Relaxed structures from a DFT study of CuCl adsorbed on Al-terminated θ-CuAl2(001) precovered with 6.8 CH3 per nm²

They can include metastable forms and reference structures, such as a clean host or a free molecule. Learned potentials proposed many of the starting structures, and made any amorphous part.

A slab (Al64C10Cu24H30), relaxed in rev-vdW-DF2 with the first 48 atoms held:
128
Lattice="12.0884 0 0 0 12.0884 0 0 0 25" pbc="T T F"
Al 3.979 0.957 6
Al 10.023 0.957 6
Al 0.957 2.065 6
Al 7.001 2.065 6
Al 5.088 3.979 6
Al 11.132 3.979 6
Al 2.065 5.088 6
Al 8.11 5.088 6
Al 3.979 7.001 6
Al 10.023 7.001 6
Al 0.957 8.11 6
Al 7.001 8.11 6
Al 5.088 10.023 6
Al 11.132 10.023 6
Al 2.065 11.132 6
Al 8.11 11.132 6
Cu 0 0 7.218
Cu 6.044 0 7.218
Cu 3.022 3.022 7.218
Cu 9.066 3.022 7.218
Cu 0 6.044 7.218
Cu 6.044 6.044 7.218
Cu 3.022 9.066 7.218
Cu 9.066 9.066 7.218
Al 2.065 0.957 8.435
Al 8.11 0.957 8.435
Al 5.088 2.065 8.435
Al 11.132 2.065 8.435
Al 0.957 3.979 8.435
Al 7.001 3.979 8.435
Al 3.979 5.088 8.435
Al 10.023 5.088 8.435
Al 2.065 7.001 8.435
Al 8.11 7.001 8.435
Al 5.088 8.11 8.435
Al 11.132 8.11 8.435
Al 0.957 10.023 8.435
Al 7.001 10.023 8.435
Al 3.979 11.132 8.435
Al 10.023 11.132 8.435
Cu 0 0 9.653
Cu 6.044 0 9.653
Cu 3.022 3.022 9.653
Cu 9.066 3.022 9.653
Cu 0 6.044 9.653
Cu 6.044 6.044 9.653
Cu 3.022 9.066 9.653
Cu 9.066 9.066 9.653
Al 3.942 6.925 10.728
Al 2.102 11.207 10.728
Al 9.943 0.899 10.836
Al 6.983 2.07 10.757
Al 11.15 3.974 10.757
Al 8.19 5.145 10.836
Al 0.899 8.118 10.82
Al 7.063 8.085 10.849
Al 5.145 10.015 10.82
Al 11.069 10.048 10.849
Al 4.015 1.027 10.887
Al 1.01 2.045 10.855
Al 5.034 3.999 10.855
Al 2.03 5.017 10.887
Al 10.064 7.039 11.015
Al 8.068 11.094 11.015
Cu 12.059 0.012 12.096
Cu 9.066 3.022 12.057
Cu 6.074 6.032 12.096
Cu 3.022 9.066 12.063
Cu 6.018 0.027 12.158
Cu 0.026 6.017 12.158
Cu 3.022 3.022 12.254
Cu 9.066 9.066 12.273
Al 11.311 2.218 12.912
Al 6.822 3.826 12.912
Al 2.321 6.84 12.974
Al 5.095 8.182 12.962
Al 0.95 9.951 12.962
Al 3.723 11.293 12.974
Al 7.775 1.313 13.39
Al 10.357 4.732 13.39
Al 7.631 7.415 13.536
Al 11.198 7.945 13.519
Al 6.935 10.187 13.519
Al 10.502 10.717 13.536
Al 1.806 1.077 13.588
Al 4.876 1.863 13.6
Al 1.168 4.181 13.6
Al 4.238 4.967 13.588
C 8.407 1.374 15.276
H 9.464 1.677 15.297
H 8.669 4.367 15.297
C 9.726 4.67 15.276
C 1.328 0.991 15.529
C 4.716 5.054 15.529
C 7.642 7.175 15.509
C 11.449 7.665 15.485
C 6.683 10.468 15.485
C 10.491 10.957 15.51
C 4.747 1.619 15.584
C 1.297 4.425 15.584
H 11.66 6.62 15.741
H 6.472 11.512 15.74
H 0.403 1.53 15.784
H 7.835 2.172 15.776
H 10.298 3.872 15.776
H 5.642 4.516 15.784
H 4.869 6.118 15.772
H 7.516 6.128 15.808
H 0.244 8.262 15.772
H 5.802 9.87 15.772
H 1.175 12.015 15.773
H 10.617 12.004 15.808
H 8.293 0.453 15.855
H 4.403 0.615 15.87
H 1.64 5.429 15.87
H 9.839 5.59 15.855
H 6.792 7.745 15.913
H 11.341 10.388 15.913
H 5.732 1.787 16.045
H 4.055 2.356 16.014
H 1.99 3.689 16.014
H 0.313 4.257 16.045
H 8.559 7.565 15.971
H 9.574 10.567 15.972
H 10.606 8.016 16.097
H 7.527 10.118 16.097
H 2.13 1.37 16.176
H 3.914 4.676 16.176
